Relaxed surfaces of Ti17O32 (C2/m)

Miller indices refer to the conventional cell with roughly a = 10.1 Å, b = 3.8 Å, c = 28.9 Å, beta = 96.0°. A slab's termination, or an adsorbate's site, needn't be the most stable one. Unless it was free, the lattice is the bulk crystal's, which may come from another functional.

A (110) slab (96 O and 51 Ti atoms, net moment 7.6 μB), relaxed in r2SCAN with the first 54 atoms held:
147
Lattice="5.3638 0 0 -2.1397 29.2204 0 0 0 25.6747" pbc="T T F"
O -0.579 17.656 10.88
O 3.983 8.475 10.96
O -0.38 14.83 11.072
O 0.62 21.185 11.185
O -0.181 12.004 11.265
O 4.637 1.983 11.475
O 1.922 24.774 11.525
Ti 1.16 16.837 11.568
O 0.642 5.597 11.84
O 1.974 18.453 11.807
Ti 2.345 20.507 11.862
O 3.261 28.6 11.871
O 3.273 22.095 12.145
Ti 1.084 1.251 12.187
O 1.96 9.209 12.186
O 2.755 16.084 12.2
Ti -1.725 24.066 12.201
O 1.909 2.931 12.427
Ti 2.352 4.845 12.515
O 3.264 13.15 12.513
Ti 3.697 17.83 12.482
O -1.358 19.738 12.519
O -0.764 25.687 12.495
Ti -0.307 27.615 12.587
O 2.708 0.293 12.837
O 3.316 6.503 12.808
Ti -1.044 14.903 12.837
Ti -0.37 21.403 12.821
Ti 3.646 8.403 12.854
O -0.04 23.303 12.866
Ti 3.583 2.191 13.088
O 4.04 4.12 13.18
O -0.73 10.068 13.156
Ti -0.422 11.976 13.193
O 0.012 16.657 13.162
Ti 0.924 24.962 13.16
O 1.367 26.875 13.247
Ti -0.363 5.74 13.474
O 0.003 7.711 13.53
O 0.521 13.723 13.475
O 1.315 20.597 13.489
Ti 2.192 28.556 13.488
O 0.015 1.207 13.804
Ti 0.931 9.3 13.813
O 2.634 24.21 13.835
O 1.302 11.353 13.867
O 1.354 5.032 14.149
Ti 2.116 12.969 14.106
O -1.362 27.823 14.2
O 3.457 17.802 14.41
O 2.655 8.622 14.49
O 3.656 14.977 14.602
O -0.708 21.331 14.715
O 3.855 12.151 14.795
O 0.957 17.649 7.553
O 1.465 15.032 7.701
O 2.039 20.983 7.657
O 0.755 1.929 7.994
O 3.339 24.582 7.981
Ti 2.314 16.554 8.113
O 3.456 18.367 8.116
O 2.057 5.408 8.309
O -0.418 28.512 8.289
Ti 3.538 20.323 8.4
O -0.711 21.98 8.377
Ti 2.2 1.158 8.608
O 3.365 9.021 8.649
O -1.125 15.961 8.587
Ti -0.538 23.901 8.713
O 0.598 25.584 8.746
O 3.384 2.719 8.773
O -0.49 13.021 8.949
Ti -0.292 17.807 8.885
Ti 3.541 4.772 9.042
O -0.005 19.672 9.045
O 4.672 6.376 9.065
Ti 0.894 27.443 9.136
O 4.106 0.036 9.196
Ti 0.258 14.748 9.155
Ti 0.969 21.28 9.171
O 1.304 23.199 9.275
Ti -0.524 8.325 9.394
O 0.595 9.984 9.394
Ti 2.26 24.787 9.516
Ti 5.022 2.248 9.581
O 0.038 4.009 9.645
O 2.667 26.782 9.598
O 1.387 16.463 9.727
Ti 0.844 11.861 9.809
Ti 0.995 5.747 9.869
O 1.325 7.616 9.938
O 1.842 13.575 9.906
Ti -1.77 28.385 9.876
O 2.704 20.481 9.969
Ti 2.285 9.283 10.172
O 1.309 1.078 10.252
O 2.616 11.241 10.266
O -1.36 24.063 10.292
Ti 3.519 13.012 10.507
O 2.735 4.913 10.62
O -0.02 27.618 10.675
O 3.274 2.186 14.985
O 0.562 24.932 15.058
Ti -0.135 17.013 15.193
O 4.599 5.719 15.372
O 0.762 18.603 15.373
O 1.869 28.692 15.396
Ti 1.065 20.643 15.501
O 0.494 9.304 15.693
O 2.002 22.217 15.715
Ti 5.038 1.313 15.796
Ti 2.338 24.197 15.846
O 1.905 13.435 16.005
O 1.517 16.281 16.044
Ti 2.559 17.987 15.952
O 3.278 25.808 16.049
O 0.588 2.994 16.092
Ti -1.674 27.719 16.127
Ti 0.954 4.952 16.165
Ti 3.13 15.084 16.305
O 2.728 19.865 16.343
Ti -1.52 21.527 16.298
O 1.904 6.58 16.398
O 1.331 0.476 16.471
Ti 2.359 2.341 16.511
Ti 2.202 8.481 16.498
O -1.366 23.447 16.637
Ti -0.253 25.083 16.634
O 3.111 10.154 16.679
O 3.946 16.795 16.702
Ti 3.392 12.001 16.79
O 2.648 4.204 16.916
Ti 3.75 5.869 16.937
O -0.024 20.829 17.021
O -0.062 27.047 16.988
O -1.012 13.86 17.12
Ti 1.081 28.612 17.08
O 3.89 7.81 17.28
Ti -0.379 9.415 17.251
O 3.696 1.296 17.36
O 1.249 24.421 17.366
Ti 0.711 12.943 17.473
O -0.324 11.357 17.595
O -0.129 5.203 17.69
O 2.571 27.94 17.703
O 1.106 8.769 18.01
O 2.263 12.323 18.213

A (001) slab (32 O and 17 Ti atoms, net moment 1.6 μB), relaxed in r2SCAN with the first 35 atoms held:
49
Lattice="3.7745 0 0 -1.8873 5.0209 0 0 0 42.7186" pbc="T T F"
Ti 1.887 4.086 11.67
O 0 3.669 11.811
Ti 0 1.735 12.572
O 1.887 2.168 12.683
O 0 0 13.556
O 0 2.853 14.429
Ti 1.887 3.286 14.54
O 1.887 1.352 15.301
Ti 0 0.935 15.442
O 1.887 4.168 16.209
O 0 1.423 17.366
Ti 1.887 4.641 18.118
O 0 4.284 18.237
O 1.887 2.814 18.897
Ti 0 2.449 18.972
O 0 0.649 19.762
O 0 2.841 20.939
Ti 0 1.002 21.659
O 1.887 0.653 21.809
Ti 0 3.832 22.515
O 1.887 4.222 22.492
O 0 2.058 23.31
O 0 4.229 24.564
Ti 0 2.387 25.215
O 1.887 1.935 25.323
Ti 1.887 0.077 26.169
O 0 0.594 26.416
O 0 3.394 26.948
Ti 0 1.722 28.154
O 1.887 1.722 28.154
O 0 0.05 29.36
O 0 2.851 29.892
Ti 1.887 3.367 30.139
O 1.887 1.509 30.985
Ti 0 1.057 31.093
O 1.887 4.246 7.396
O 0 2.153 8.013
Ti 1.887 2.645 8.243
Ti 0 0.366 8.842
O 1.887 0.718 8.848
O 1.887 3.544 9.78
O 0 0.813 10.886
O 1.887 4.264 31.766
O 0 1.488 33.005
O 0 4.304 33.849
Ti 1.887 4.678 33.934
Ti 0 2.402 34.541
O 1.887 2.892 34.776
O 0 0.772 35.371

A (10-4) slab (128 O and 68 Ti atoms, net moment 11 μB), relaxed in r2SCAN with the first 80 atoms held:
196
Lattice="3.7745 0 0 0 46.9138 0 0 0 27.8231" pbc="T T F"
O 1.887 5.187 11.606
Ti 0 12.118 11.632
O 1.887 12.485 11.732
O 1.887 44.674 11.684
Ti 0 19.579 11.802
O 1.887 30.664 11.891
Ti 0 37.6 11.864
O 1.887 37.933 12.032
Ti 0 44.944 12.04
Ti 1.887 7.066 12.14
O 0 14.046 12.101
O 0 0 12.349
O 0 7.42 12.268
Ti 1.887 14.366 12.326
O 0 21.398 12.253
Ti 0 23.457 12.349
O 1.887 23.457 12.349
O 0 25.516 12.446
Ti 1.887 32.548 12.372
O 0 39.494 12.43
O 0 32.868 12.598
Ti 1.887 39.848 12.559
Ti 0 1.97 12.659
O 1.887 8.981 12.667
Ti 0 9.313 12.835
O 1.887 16.25 12.808
Ti 0 27.335 12.896
O 1.887 2.24 13.015
O 1.887 34.429 12.967
Ti 0 34.796 13.066
O 1.887 41.727 13.092
O 0 3.958 13.267
O 0 11.214 13.336
Ti 1.887 4.372 13.416
O 1.887 27.586 13.411
O 0 29.315 13.39
O 0 19.261 13.599
Ti 1.887 29.737 13.587
O 0 36.683 13.647
O 1.887 6.249 13.928
O 0 44.595 13.895
O 1.887 14.161 14.176
Ti 0 21.107 14.236
O 1.887 31.583 14.224
O 1.887 21.528 14.433
O 0 23.258 14.412
Ti 0 46.472 14.408
O 1.887 39.63 14.487
O 1.887 46.886 14.557
O 0 9.117 14.731
O 0 1.69 14.808
Ti 1.887 16.048 14.757
O 0 16.415 14.856
Ti 1.887 23.509 14.927
O 0 34.594 15.015
Ti 1.887 41.53 14.989
Ti 1.887 1.96 15.165
O 1.887 17.976 15.225
O 0 41.863 15.156
Ti 0 10.996 15.264
O 1.887 11.35 15.393
O 1.887 25.328 15.378
O 1.887 3.93 15.474
Ti 0 18.296 15.451
O 0 27.387 15.474
Ti 1.887 27.387 15.474
Ti 0 36.478 15.497
O 1.887 29.446 15.57
O 1.887 43.424 15.555
O 1.887 36.798 15.722
Ti 0 43.778 15.683
Ti 1.887 5.9 15.783
O 0 12.911 15.791
O 0 20.18 15.932
Ti 1.887 13.244 15.959
Ti 1.887 31.265 16.021
O 0 6.17 16.139
O 0 38.359 16.092
Ti 1.887 38.726 16.191
O 0 45.657 16.217
O 0 11.679 7.41
O 0 37.046 7.681
O 1.887 13.854 7.923
O 1.887 6.483 7.973
Ti 0 13.322 8.106
O 1.887 39.231 8.121
O 1.887 31.889 8.241
O 0 15.483 8.257
Ti 0 38.708 8.334
O 0 1.456 8.356
O 0 8.66 8.379
O 0 40.859 8.497
Ti 1.887 8.18 8.619
O 0 34.08 8.635
Ti 1.887 15.735 8.716
O 0 26.817 8.75
O 1.887 3.579 8.92
O 1.887 10.199 8.889
Ti 1.887 33.587 8.864
Ti 1.887 41.074 8.922
Ti 0 10.589 8.973
Ti 0 3.155 9.134
O 1.887 17.563 9.181
O 1.887 28.98 9.199
O 1.887 35.611 9.197
Ti 0 35.983 9.25
O 1.887 42.984 9.278
Ti 1.887 19.839 9.448
O 1.887 21.765 9.421
Ti 0 28.509 9.4
O 0 5.096 9.528
Ti 1.887 5.482 9.542
O 0 12.519 9.709
O 0 19.787 9.704
Ti 1.887 44.86 9.708
O 0 45.293 9.734
Ti 0 0.457 9.83
O 0 30.501 9.805
Ti 1.887 30.872 9.805
O 1.887 0.006 9.868
O 0 37.955 9.969
O 1.887 25.355 10.147
O 1.887 7.392 10.243
Ti 1.887 23.289 10.328
O 0 23.762 10.311
Ti 0 25.812 10.299
O 1.887 15.351 10.477
O 1.887 32.833 10.508
O 0 2.208 10.725
O 1.887 40.697 10.721
O 0 10.321 10.981
Ti 1.887 17.216 11.113
O 0 27.682 11.06
O 0 17.591 11.35
O 0 35.762 11.286
Ti 1.887 42.557 11.32
O 1.887 19.298 11.424
O 0 43.006 11.431
O 1.887 7.838 16.392
O 0 31.546 16.4
Ti 0 8.287 16.503
O 1.887 15.082 16.537
O 1.887 33.253 16.473
Ti 0 33.628 16.71
O 1.887 23.162 16.763
O 1.887 40.523 16.842
O 1.887 1.722 17.098
O 0 10.147 17.102
O 0 18.011 17.315
O 0 35.493 17.346
Ti 1.887 25.032 17.524
O 1.887 27.082 17.512
Ti 0 27.555 17.495
O 0 43.452 17.58
O 0 25.488 17.676
O 1.887 12.889 17.854
Ti 1.887 3.473 17.993
O 0 3.925 17.955
Ti 0 19.972 18.018
O 1.887 20.343 18.018
O 1.887 5.551 18.089
Ti 0 5.984 18.115
O 1.887 31.057 18.119
O 1.887 38.324 18.114
Ti 0 45.362 18.282
O 1.887 45.748 18.295
Ti 1.887 22.335 18.423
O 0 29.079 18.402
Ti 0 31.005 18.376
O 0 7.86 18.545
Ti 1.887 14.861 18.574
O 0 15.233 18.626
O 0 21.864 18.624
O 0 33.281 18.642
Ti 1.887 0.775 18.689
Ti 1.887 40.255 18.85
O 0 0.351 18.903
Ti 0 9.77 18.901
O 0 40.645 18.934
Ti 0 17.257 18.959
O 1.887 24.027 19.073
Ti 0 35.109 19.107
O 1.887 16.764 19.188
Ti 0 42.664 19.205
O 1.887 9.985 19.326
O 1.887 42.183 19.444
O 1.887 2.474 19.467
Ti 1.887 12.135 19.489
O 0 18.955 19.582
O 1.887 35.361 19.567
O 0 11.612 19.702
Ti 1.887 37.522 19.717
O 0 36.99 19.9
O 0 44.361 19.851
O 1.887 13.798 20.142
O 1.887 39.165 20.414

A (203) slab (96 O and 51 Ti atoms, net moment 8.3 μB), relaxed in r2SCAN with the first 52 atoms held:
147
Lattice="3.7745 0 0 1.8873 34.5669 0 0 0 27.1885" pbc="T T F"
Ti 1.887 1.553 11.357
O 3.775 34.259 11.35
Ti 1.887 10.432 11.591
O 1.887 12.253 11.716
O 3.775 24.238 11.74
Ti 3.775 26.405 11.789
O 3.775 5.803 11.94
O 1.887 7.875 11.917
Ti 3.775 7.875 11.917
O 3.775 9.947 11.895
O 1.887 22.03 11.897
O 3.775 28.287 11.938
Ti 1.887 23.912 12.046
O 1.887 3.497 12.119
O 1.887 26.079 12.095
Ti 1.887 5.317 12.244
Ti 1.887 14.197 12.478
O 1.887 16.058 12.484
Ti 3.775 30.151 12.56
O 3.775 32.092 12.571
O 3.775 14.007 12.82
O 1.887 30.061 12.925
Ti 1.887 17.928 13.207
O 1.887 19.835 13.2
O 1.887 1.275 13.281
Ti 3.775 33.882 13.289
O 1.887 10.152 13.613
O 3.775 17.797 13.555
O 1.887 33.823 13.664
Ti 1.887 21.721 13.817
O 3.775 26.012 13.83
Ti 1.887 3.06 14.023
O 3.775 7.998 13.975
O 1.887 23.814 14.038
O 1.887 5.063 14.1
Ti 3.775 10.001 14.052
O 3.775 21.617 14.245
Ti 1.887 25.908 14.258
O 1.887 13.806 14.412
O 3.775 2.909 14.463
O 3.775 29.831 14.52
O 3.775 11.787 14.794
Ti 3.775 13.746 14.787
O 1.887 27.794 14.875
Ti 1.887 29.7 14.869
O 1.887 17.567 15.15
O 3.775 33.622 15.256
O 3.775 15.537 15.504
Ti 3.775 17.477 15.515
O 1.887 31.571 15.591
Ti 1.887 33.432 15.598
Ti 3.775 7.744 15.831
O 3.775 15.156 7.335
O 3.775 10.298 7.481
O 1.887 12.607 7.513
Ti 3.775 13.407 7.536
O 1.887 27.135 7.504
O 1.887 31.122 7.541
O 1.887 8.516 7.782
Ti 1.887 29.344 7.831
Ti 1.887 10.479 7.855
O 3.775 18.674 7.945
O 3.775 24.839 7.939
O 3.775 28.858 7.872
O 3.775 6.269 7.968
Ti 3.775 26.689 7.978
O 3.775 0.144 8.081
Ti 3.775 8.081 8.23
Ti 3.775 16.896 8.29
Ti 1.887 32.879 8.39
O 1.887 16.727 8.586
O 3.775 22.093 8.586
O 3.775 3.596 8.72
O 3.775 32.776 8.686
Ti 3.775 1.75 9.046
Ti 3.775 20.281 8.964
O 1.887 20.211 9.292
Ti 3.775 23.727 9.34
O 1.887 1.733 9.391
Ti 3.775 5.232 9.444
O 3.775 12.873 9.388
O 1.887 10.672 9.673
O 1.887 28.944 9.696
Ti 1.887 12.706 9.819
O 3.775 7.975 9.95
O 1.887 23.896 9.942
O 3.775 26.69 9.855
Ti 3.775 28.703 10.043
O 1.887 5.334 10.101
O 3.775 16.589 10.152
O 1.887 32.584 10.251
O 1.887 14.519 10.543
Ti 1.887 16.445 10.565
O 3.775 30.548 10.654
Ti 3.775 32.436 10.655
O 3.775 20.236 10.874
O 3.775 1.691 10.966
O 1.887 18.227 11.286
Ti 1.887 20.175 11.301
O 3.775 9.597 15.91
O 1.887 21.574 15.939
O 3.775 5.549 16.037
Ti 1.887 23.709 15.987
O 1.887 25.589 16.13
O 1.887 3.295 16.208
O 1.887 7.438 16.186
O 3.775 19.357 16.19
Ti 1.887 5.353 16.311
Ti 3.775 21.208 16.268
O 3.775 0.808 16.36
O 3.775 23.421 16.368
Ti 3.775 2.63 16.51
Ti 3.775 11.489 16.714
O 3.775 13.347 16.724
Ti 1.887 27.469 16.809
O 1.887 29.363 16.807
O 1.887 11.267 17.089
O 3.775 27.312 17.193
Ti 3.775 15.283 17.492
O 3.775 17.145 17.464
O 1.887 33.126 17.545
Ti 1.887 31.22 17.586
O 3.775 7.768 17.832
O 1.887 15.03 17.811
O 3.775 31.016 17.928
O 1.887 23.418 18.01
O 1.887 5.729 18.115
Ti 3.775 19.186 18.12
O 3.775 2.354 18.248
Ti 1.887 7.571 18.227
O 3.775 21.303 18.191
Ti 3.775 0.443 18.267
Ti 3.775 23.295 18.361
O 1.887 19.1 18.529
O 3.775 10.864 18.574
O 1.887 0.313 18.701
O 1.887 26.772 18.651
Ti 1.887 10.768 18.984
Ti 3.775 26.653 19.03
O 1.887 8.96 19.424
O 3.775 14.531 19.407
O 3.775 24.809 19.392
Ti 1.887 14 19.497
O 1.887 30.428 19.486
Ti 3.775 29.891 19.574
O 1.887 12.236 20.054
O 3.775 28.119 20.112

A (001) slab (32 O and 17 Ti atoms, net moment 1.7 μB), relaxed in r2SCAN with the first 34 atoms held:
49
Lattice="3.7745 0 0 -1.8873 5.0209 0 0 0 42.6405" pbc="T T F"
O 1.887 1.627 12.145
O 1.887 4.427 12.678
Ti 0 4.944 12.925
O 0 3.086 13.771
Ti 1.887 2.634 13.879
O 1.887 0.792 14.529
O 1.887 2.963 15.784
O 0 0.798 16.601
Ti 1.887 1.189 16.579
O 0 4.367 17.284
Ti 1.887 4.019 17.435
O 1.887 2.18 18.154
O 1.887 4.372 19.331
Ti 1.887 2.571 20.121
O 0 2.207 20.197
O 1.887 0.737 20.856
Ti 0 0.38 20.976
O 1.887 3.598 21.728
O 0 0.853 22.884
Ti 1.887 4.086 23.651
O 0 3.669 23.792
Ti 0 1.735 24.553
O 1.887 2.168 24.664
O 0 0 25.537
O 0 2.853 26.41
Ti 1.887 3.286 26.521
O 1.887 1.352 27.282
Ti 0 0.935 27.423
O 1.887 4.168 28.19
O 0 1.423 29.346
Ti 1.887 4.641 30.098
O 0 4.284 30.218
O 1.887 2.814 30.877
Ti 0 2.449 30.953
O 0 0.734 7.33
O 0 3.556 7.891
Ti 1.887 4.085 8.147
Ti 0 1.741 8.795
O 1.887 2.22 9.183
O 1.887 5.011 9.715
O 0 3.393 10.94
Ti 1.887 3.274 10.962
O 0 0.679 31.732
O 0 2.916 32.87
O 1.887 0.706 33.782
Ti 0 1.063 33.772
Ti 0 3.804 34.413
O 1.887 4.302 34.631
O 0 2.195 35.236

A (201) slab (96 O and 51 Ti atoms, net moment 5.2 μB), relaxed in r2SCAN with the first 65 atoms held:
147
Lattice="3.7745 0 0 1.8873 30.3977 0 0 0 29.5096" pbc="T T F"
O 3.775 26.203 11.703
O 3.775 22.148 12.008
Ti 3.775 24.131 12.075
O 1.887 9.612 12.172
O 1.887 5.746 12.443
O 3.775 18.321 12.375
Ti 3.775 20.319 12.547
O 1.887 24.151 12.515
Ti 1.887 7.667 12.657
O 3.775 14.453 12.698
O 1.887 1.947 12.807
Ti 3.775 16.532 12.888
O 1.887 20.29 12.918
Ti 1.887 3.866 12.996
O 3.775 7.645 13.121
Ti 3.775 12.67 13.086
Ti 1.887 0.08 13.338
O 1.887 16.445 13.27
O 3.775 28.514 13.261
O 3.775 3.914 13.373
O 1.887 12.289 13.514
Ti 3.775 26.665 13.642
O 3.775 0.096 13.714
O 1.887 26.438 14.027
Ti 1.887 10.305 14.114
O 3.775 10.305 14.114
O 3.775 24.57 14.2
O 3.775 20.514 14.514
Ti 1.887 24.343 14.585
O 1.887 8.321 14.713
O 3.775 16.696 14.854
Ti 1.887 20.53 14.89
O 1.887 4.165 14.958
O 1.887 22.494 14.967
Ti 3.775 7.94 15.141
O 3.775 12.965 15.106
Ti 1.887 16.744 15.231
O 1.887 0.32 15.309
Ti 3.775 4.078 15.34
O 1.887 18.663 15.42
O 3.775 6.157 15.529
Ti 1.887 12.943 15.571
Ti 3.775 0.291 15.68
O 3.775 26.857 15.712
O 1.887 14.864 15.785
O 3.775 2.289 15.852
O 1.887 10.998 16.055
Ti 1.887 26.877 16.152
O 1.887 28.86 16.219
O 1.887 24.805 16.525
O 1.887 20.75 16.831
Ti 1.887 22.733 16.897
O 3.775 8.214 16.994
O 1.887 16.923 17.197
O 3.775 4.348 17.265
O 3.775 22.752 17.337
Ti 1.887 18.921 17.369
Ti 3.775 6.269 17.479
O 1.887 13.055 17.521
O 3.775 0.549 17.629
Ti 1.887 15.134 17.71
O 3.775 18.892 17.74
Ti 3.775 2.468 17.819
O 1.887 6.247 17.943
Ti 1.887 11.272 17.909
O 1.887 19.156 7.222
O 3.775 6.828 7.357
O 3.775 10.397 7.495
O 1.887 15.763 7.622
O 3.775 3.292 7.782
Ti 1.887 20.896 7.922
Ti 3.775 8.569 8.026
O 3.775 21.385 8.03
Ti 3.775 5.163 8.2
Ti 1.887 17.626 8.159
Ti 1.887 14.154 8.349
O 1.887 30.051 8.296
O 1.887 8.585 8.417
O 3.775 17.599 8.517
Ti 3.775 1.635 8.575
O 1.887 5.188 8.563
O 3.775 13.361 8.567
O 1.887 1.566 8.886
Ti 3.775 11.36 9.033
Ti 1.887 28.423 9.012
O 3.775 27.919 9.155
O 1.887 26.121 9.263
O 1.887 11.31 9.448
O 1.887 21.869 9.65
Ti 3.775 25.885 9.803
O 3.775 9.453 9.879
O 1.887 18.109 10.009
Ti 3.775 21.971 10.046
O 3.775 5.571 10.074
O 3.775 23.951 10.129
Ti 1.887 9.412 10.343
O 1.887 14.378 10.254
Ti 3.775 18.128 10.441
O 3.775 1.796 10.453
Ti 1.887 5.542 10.523
O 3.775 20.06 10.592
O 1.887 7.519 10.773
Ti 3.775 14.27 10.751
Ti 1.887 1.736 10.879
O 1.887 28.378 10.947
O 1.887 3.704 11.047
O 3.775 16.251 10.979
O 3.775 12.41 11.25
Ti 3.775 28.29 11.352
O 3.775 30.291 11.388
O 1.887 27.194 18.033
O 3.775 14.964 18.092
O 1.887 2.44 18.237
Ti 1.887 29.116 18.167
O 3.775 11.013 18.329
Ti 1.887 25.351 18.379
O 3.775 29.105 18.61
O 1.887 9.228 18.684
O 3.775 25.293 18.787
Ti 3.775 8.962 18.999
O 1.887 23.361 19.018
O 1.887 18.717 19.371
Ti 3.775 23.168 19.544
O 3.775 7.021 19.604
O 1.887 14.969 19.653
O 3.775 2.666 19.791
O 1.887 11.762 19.84
Ti 3.775 18.433 19.834
Ti 1.887 6.15 19.878
Ti 3.775 14.951 20.022
Ti 1.887 2.55 20.136
O 1.887 29.47 20.131
Ti 3.775 11.638 20.241
O 3.775 21.521 20.184
O 1.887 25.996 20.34
O 3.775 16.758 20.425
O 1.887 4.52 20.54
Ti 3.775 29.429 20.491
O 3.775 9.871 20.674
Ti 3.775 25.989 20.658
O 1.887 0.939 20.934
O 3.775 13.376 20.955
O 3.775 24.179 21.099
O 3.775 27.78 21.296
O 3.775 19.225 21.485
Ti 3.775 20.934 21.913
O 1.887 21.2 22.371

A (20-9) slab (128 O and 68 Ti atoms, net moment 10.4 μB), relaxed in r2SCAN with the first 85 atoms held:
196
Lattice="3.7745 0 0 -1.8873 50.9398 0 0 0 28.0675" pbc="T T F"
Ti 0 12.051 11.58
O 0 21.352 11.631
Ti 0 23.413 11.6
O 1.887 23.413 11.6
O 0 25.474 11.57
Ti 0 34.774 11.621
O 1.887 12.423 11.657
O 0 44.606 11.847
O 0 14.004 11.93
Ti 0 27.317 11.908
O 1.887 5.132 11.98
Ti 1.887 14.338 12.135
O 0 36.693 12.085
Ti 0 46.511 12.243
O 0 29.324 12.28
Ti 1.887 7.04 12.397
O 1.887 27.599 12.407
O 1.887 46.933 12.366
O 0 7.401 12.503
O 1.887 16.247 12.5
Ti 1.887 29.756 12.451
O 0 48.663 12.512
O 1.887 39.686 12.742
O 1.887 8.984 12.805
Ti 1.887 48.955 12.851
O 0 0 13.039
Ti 0 9.326 12.952
O 1.887 31.638 12.973
O 0 19.302 13.105
Ti 1.887 41.614 13.126
Ti 0 1.985 13.227
O 0 11.254 13.336
O 0 41.956 13.273
O 1.887 2.277 13.566
Ti 0 21.183 13.628
O 0 34.693 13.578
O 1.887 43.539 13.575
O 0 4.007 13.712
O 0 23.341 13.672
Ti 0 43.9 13.682
Ti 1.887 4.429 13.835
O 1.887 21.616 13.799
Ti 0 36.602 13.943
O 1.887 14.246 13.994
O 1.887 36.935 14.149
O 0 45.808 14.099
O 1.887 6.334 14.232
Ti 1.887 23.623 14.17
O 1.887 29.588 14.448
O 0 38.516 14.422
Ti 1.887 16.166 14.458
O 0 16.538 14.534
O 1.887 25.466 14.508
O 0 27.527 14.478
Ti 1.887 27.527 14.478
Ti 1.887 38.889 14.498
O 1.887 48.72 14.724
O 1.887 18.119 14.807
Ti 1.887 31.431 14.786
O 0 9.246 14.857
Ti 0 18.452 15.012
O 1.887 40.808 14.962
Ti 1.887 50.625 15.121
O 1.887 0.108 15.244
O 1.887 33.439 15.157
Ti 0 11.154 15.274
O 0 31.713 15.284
Ti 0 33.871 15.328
O 0 1.838 15.39
O 1.887 11.515 15.381
O 0 20.362 15.378
O 0 43.801 15.62
Ti 1.887 2.129 15.729
O 0 13.098 15.683
Ti 1.887 13.44 15.83
O 1.887 4.114 15.917
O 0 35.753 15.851
O 1.887 23.416 15.983
Ti 0 45.729 16.004
Ti 1.887 6.1 16.105
O 1.887 15.368 16.214
O 1.887 46.071 16.151
O 0 6.391 16.444
O 1.887 38.807 16.456
O 0 47.653 16.453
O 0 11.381 7.388
O 1.887 13.588 7.777
Ti 0 13.057 7.99
O 0 15.244 7.983
O 1.887 6.209 8.273
Ti 1.887 15.52 8.428
O 0 8.411 8.549
Ti 1.887 7.94 8.816
O 1.887 17.366 8.82
O 1.887 9.98 8.947
O 1.887 21.468 8.946
O 0 1.204 8.961
Ti 0 10.373 9.015
O 0 19.496 9.047
Ti 1.887 19.626 9.036
O 1.887 40.721 9.011
O 1.887 25.234 9.228
O 0 42.945 9.292
O 1.887 3.359 9.404
O 0 23.543 9.507
Ti 1.887 42.431 9.538
Ti 0 2.944 9.641
O 0 12.349 9.636
Ti 1.887 23.164 9.608
O 1.887 44.587 9.604
Ti 0 25.638 9.703
O 0 4.91 9.907
Ti 1.887 5.299 9.9
O 0 35.645 9.891
Ti 0 44.828 10.006
O 0 27.438 10.111
O 1.887 37.846 10.128
O 1.887 15.223 10.215
O 0 46.773 10.21
Ti 0 37.346 10.367
Ti 0 0.284 10.487
O 1.887 7.251 10.484
Ti 0 48.694 10.521
O 1.887 49.136 10.53
O 0 50.768 10.546
O 1.887 30.646 10.738
O 0 39.412 10.65
Ti 1.887 39.773 10.651
Ti 1.887 17.069 10.798
O 1.887 19.182 10.923
O 0 10.225 11.032
O 0 17.476 10.955
O 0 32.818 11.056
Ti 0 19.517 11.236
Ti 1.887 32.341 11.235
O 1.887 41.783 11.218
O 0 2.086 11.282
O 1.887 34.388 11.57
O 1.887 27.375 16.537
Ti 0 27.864 16.476
Ti 1.887 48.038 16.549
O 1.887 8.075 16.595
Ti 1.887 25.333 16.647
Ti 0 8.532 16.683
O 0 25.789 16.777
O 0 18.297 16.894
Ti 1.887 40.706 16.988
O 1.887 49.885 16.998
O 1.887 31.45 17.064
O 0 41.07 17.081
O 0 10.43 17.16
O 0 29.475 17.209
Ti 0 31.418 17.205
O 0 33.664 17.322
O 1.887 42.642 17.342
O 1.887 20.665 17.447
Ti 0 20.3 17.463
Ti 0 42.997 17.484
Ti 0 35.522 17.647
O 1.887 2.023 17.674
O 1.887 13.25 17.73
Ti 1.887 22.686 17.701
O 0 22.229 17.919
O 0 45.023 17.852
O 1.887 35.827 18.079
Ti 1.887 38.05 18.104
Ti 1.887 15.248 18.321
O 0 15.617 18.316
O 1.887 24.406 18.252
O 0 37.496 18.273
O 0 4.276 18.388
O 1.887 5.907 18.427
Ti 0 6.342 18.428
Ti 1.887 3.828 18.455
O 1.887 47.822 18.504
Ti 0 17.655 18.582
O 0 8.244 18.746
O 1.887 39.719 18.675
O 1.887 17.173 18.85
Ti 0 10.174 18.978
O 0 50.177 19.033
O 0 19.386 19.095
Ti 1.887 49.772 19.068
Ti 1.887 1.182 19.324
O 1.887 10.428 19.391
Ti 1.887 12.582 19.411
O 0 43.062 19.353
O 0 0.784 19.563
O 0 12.079 19.649
Ti 0 44.83 19.638
O 1.887 14.293 19.947
O 1.887 2.933 19.99
O 1.887 45.142 20.078
Ti 1.887 47.183 20.198
O 0 46.756 20.459
O 1.887 48.935 20.708
